Relaxed structures: amorphous Al71Nb29 oxide

A learned potential made each cell by melting and quenching, and DFT then relaxed it at 0 K.

A cell of the glass, with its volume free (Al25Nb11O65), relaxed in r2SCAN+rVV10:
101
Lattice="10.4331 0 0 0 10.4331 0 0 0 10.4331" pbc="T T T"
O 0.445 2.213 0.03
O 9.795 4.701 0.43
Al 2.106 1.929 0.602
O 8.128 1.619 0.709
O 2.652 3.584 0.914
O 5.714 0.483 0.955
Nb 9.51 2.968 1.005
Al 6.329 2.181 1.104
O 7.315 3.936 1.111
O 10.017 9.752 1.192
Al 8.374 10.351 1.198
Al 10.231 7.9 1.336
O 3.146 5.762 1.639
O 2.434 0.542 1.717
Al 4.201 10.165 1.686
O 1.472 8.397 1.936
O 4.694 2.56 2.049
O 0.219 6.181 2.102
O 4.16 8.376 2.061
Al 0.878 10.265 2.284
O 0.127 1.838 2.488
Nb 3.65 4.084 2.644
Nb 2.864 7.355 2.718
O 8.989 7.782 2.659
O 9.203 3.925 2.877
Al 7.295 4.115 2.89
O 5.555 4.839 2.896
O 8.132 10.345 2.938
O 6.921 2.333 3.055
O 4.696 0.146 3.394
O 1.927 4.003 3.484
Nb 9.687 6.048 3.626
Al 5.273 1.811 3.7
O 7.647 5.653 3.774
Al 9.006 9.023 3.928
O 0.307 9.647 3.89
O 3.612 5.849 4.102
Nb 0.081 2.814 4.199
O 5.431 7.966 4.215
O 1.272 6.82 4.345
Al 7.724 0.892 4.379
O 4.026 2.894 4.387
Nb 5.744 6.184 4.412
O 2.961 8.636 4.416
Al 4.549 9.453 4.843
O 1.465 1.793 4.864
O 0.114 4.706 4.907
Al 1.991 5.209 4.86
Al 1.282 8.574 4.925
O 9.096 1.9 4.952
O 9.37 7.454 5.061
O 6.208 1.35 5.172
O 8.077 9.715 5.257
O 5.459 4.899 5.722
O 3.612 0.259 5.83
Nb 3.089 1.955 5.901
O 6.856 6.926 6.019
O 7.85 3.873 6.084
O 2.604 4.352 6.344
O 5.694 9.553 6.341
Al 7.183 8.655 6.357
O 0.657 8.748 6.525
Al 7.213 5.365 6.764
Al 9.7 7.477 6.832
Al 5.946 0.892 6.896
O 4.759 2.571 7.093
O 0.081 3.146 7.113
Al 4.423 4.531 7.184
Nb 8.69 2.812 7.306
O 7.647 1.275 7.445
O 8.886 5.861 7.407
O 2.229 1.969 7.529
O 4.199 6.326 7.499
O 8.382 8.403 7.685
Al 1.679 3.645 7.805
O 6.134 4.714 8.027
O 3.153 8.805 7.976
O 0.495 6.944 8.075
Al 1.348 8.511 8.141
O 5.29 0.609 8.57
O 3.476 3.977 8.762
Al 4.448 2.277 8.892
O 8.519 3.783 8.949
Nb 4.195 7.44 8.91
O 6.019 8.22 8.999
O 1.117 4.692 9.133
Nb 9.796 5.664 9.174
Al 2.938 10.172 9.245
O 1.27 9.744 9.329
Al 7.865 8.008 9.372
O 7.712 6.214 9.668
O 3.178 1.409 9.777
O 2.691 6.749 9.785
Nb 6.49 4.777 9.907
Al 5.832 9.901 9.865
O 5.714 2.905 9.975
Al 2.706 4.994 10.166
O 5.054 5.826 10.223
O 9.639 7.405 10.161
O 4.11 9.381 10.316
O 7.565 9.436 10.378

A cell of the glass, with its volume free (Al25Nb11O65), relaxed in r2SCAN+rVV10:
101
Lattice="10.5242 0 0 0 10.5242 0 0 0 10.5242" pbc="T T T"
O 4.236 4.08 0.016
O 8.016 7.82 0.045
O 10.238 2.92 0.087
O 1.095 5.33 0.283
O 6.002 5.878 0.252
Al 6.883 9.176 0.314
Al 7.781 6.062 0.435
O 3.107 6.72 0.621
O 5.388 8.374 0.831
Nb 1.405 9.545 0.824
O 0.606 7.752 1.131
O 7.495 4.23 1.288
O 8.215 1.824 1.427
O 2.077 3.518 1.543
Nb 5.448 4.203 1.47
Al 6.572 0.893 1.68
Al 2.347 5.394 1.662
O 7.655 9.81 1.813
O 8.854 6.178 1.886
O 5.639 2.425 2.045
O 2.837 9.281 1.979
Al 4.557 8.809 2.28
O 0.196 10.048 2.438
O 3.932 5.017 2.473
Al 10.31 6.931 2.48
O 5.255 10.419 2.542
Al 9.204 2.11 2.899
Al 7.972 5.031 2.947
O 6.228 5.386 2.978
Al 8.964 9.742 2.96
Al 1.992 2.769 3.077
O 1.139 5.893 3.07
O 0.411 1.957 3.2
O 2.736 1.174 3.344
O 9.123 3.747 3.378
O 4.706 7.695 3.618
Al 1.144 0.408 3.656
O 9.398 8.131 3.677
Al 4.322 0.579 3.809
O 8.422 0.759 3.846
Al 4.71 5.778 3.913
O 2.511 3.678 4.443
O 8.336 5.72 4.559
Al 1.715 5.266 4.767
O 3.147 6.301 4.764
O 5.458 1.1 5.032
O 3.683 9.875 4.966
O 7.427 3.095 5.063
Al 8.622 7.332 5.108
Al 3.58 8.033 5.054
Al 9.003 4.059 5.194
O 5.1 4.475 5.168
O 0.478 10.454 5.179
Al 7.198 1.379 5.294
O 0.178 4.708 5.546
O 7.255 8.248 5.803
O 9.88 2.546 6.1
Al 3.751 3.711 6.084
O 2.182 8.124 6.264
Al 4.25 0.415 6.379
O 8.158 0.42 6.449
Al 6.379 3.863 6.365
O 4.644 7.83 6.509
Nb 10.022 0.579 6.596
O 3.384 1.992 6.58
O 9.57 6.986 6.558
O 2.335 4.595 6.68
O 7.982 4.623 6.894
Nb 0.89 3.491 7.091
O 6.482 2.175 7.15
Nb 6.29 8.337 7.391
O 5.633 10.239 7.377
O 4.953 4.145 7.535
O 0.892 1.491 7.683
O 10.04 9.593 7.731
O 3.091 10.203 7.75
Nb 9.009 5.843 7.901
Nb 2.995 8.07 7.89
O 10.43 4.468 8.243
O 7.459 7.004 8.165
O 2.284 6.54 8.534
Nb 6.707 1.022 8.61
Nb 2.641 1.245 8.758
O 7.431 9.488 8.848
O 4.803 7.802 8.873
O 8.501 1.565 9.017
O 4.466 1.663 9.015
O 2.111 3.149 8.984
Al 4.916 3.408 9.096
O 10.22 7.107 9.183
Nb 9.321 8.763 9.293
O 6.535 2.898 9.659
O 8.473 4.974 9.718
O 1.916 8.679 9.695
Al 1.427 6.893 10.103
O 2.033 0.682 10.438
Nb 8.43 3.037 10.371
O 6.295 0.362 10.505
Al 1.286 3.646 10.488
Al 4.701 7.008 10.459
O 10.043 9.915 10.455

A cell of the glass, with its volume free (Al25Nb11O65), relaxed in r2SCAN+rVV10:
101
Lattice="10.7062 0 0 0 10.7062 0 0 0 10.7062" pbc="T T T"
O 4.426 4.968 0.02
Al 6.621 1.569 0.159
O 4.103 10.207 0.221
O 6.417 3.374 0.476
Al 5.663 9.34 0.696
Al 8.571 10.284 0.699
O 8.877 3.823 0.925
O 8.18 1.256 1.035
Al 9.924 5.208 0.974
Al 4.892 6.348 1.004
Al 0.879 9.268 1.154
O 5.43 1.262 1.541
O 2.769 2.063 1.496
O 0.902 4.951 1.535
O 3.304 7.048 1.492
O 0.675 7.582 1.639
O 7.351 9.319 1.606
Al 3.692 0.565 1.671
Al 7.337 4.622 1.686
O 10.096 10.095 1.672
O 2.298 9.881 1.897
O 0.071 2.504 2.1
Al 8.963 2.458 2.064
O 6.029 5.677 2.067
O 8.839 5.775 2.322
Nb 1.697 3.273 2.365
O 5.039 9.035 2.408
Nb 1.907 6.503 2.558
O 3.039 4.816 2.812
O 7.419 3.182 2.886
Al 6.096 2.036 3.014
Al 3.389 9.177 3.09
Al 9.886 10.531 3.394
O 3.68 0.163 3.547
Nb 6.827 9.39 3.529
O 9.194 1.431 3.637
O 6.773 7.518 3.809
O 2.742 7.771 3.937
O 6.242 0.56 4.035
O 4.695 2.646 3.956
Al 9.26 5.673 4
O 8.601 9.527 3.967
O 0.314 6.09 4.102
O 1.704 3.353 4.289
O 0.587 10.252 4.33
Nb 3.86 4.327 4.723
Al 4.397 1.085 4.841
O 9.76 4.109 4.853
O 5.288 5.452 4.937
Al 9.402 2.371 5.088
Al 0.883 4.726 5.175
O 7.915 5.785 5.211
O 2.537 5.628 5.293
Nb 6.237 7.032 5.55
O 6.203 9.136 5.499
O 2.797 1.229 5.836
Al 2.766 7.453 5.774
O 0.024 1.747 6.035
O 2.521 9.235 5.98
Nb 1.355 10.643 5.963
O 8.074 2.771 6.242
O 3.844 3.494 6.35
O 4.461 7.414 6.439
O 5.147 1.026 6.47
Al 8.301 4.566 6.469
Al 6.203 10.386 6.729
O 0.7 4.389 6.932
O 1.5 7.044 7.002
O 6.906 7.017 7.315
O 9.38 5.692 7.38
O 7.725 0.215 7.523
Al 0.276 2.713 7.511
O 0.413 10.217 7.515
Nb 3.546 1.904 7.654
Al 8.076 1.962 7.885
O 7.3 4.568 8.001
O 1.84 2.314 8.146
Nb 0.522 6.069 8.137
O 5.868 9.357 8.135
O 3.415 0.273 8.494
O 9.585 2.534 8.471
O 4.82 5.705 8.468
Nb 5.061 7.62 8.519
O 10.178 7.717 8.584
O 3.373 8.232 8.821
O 4.277 3.24 8.933
Nb 8.318 6.409 8.941
Al 10.603 9.386 8.935
Al 7.524 9.785 8.943
O 6.756 2.219 9.093
Al 3.467 4.826 9.303
O 1.836 5.322 9.256
O 7.685 8.065 9.402
Nb 6.095 4.122 9.478
Al 2.983 9.751 9.652
O 9.178 10.058 9.74
O 9.839 5.774 10.009
O 1.247 9.517 10.12
O 7.151 5.601 10.257
O 6.693 10.509 10.334
O 5.354 7.736 10.548
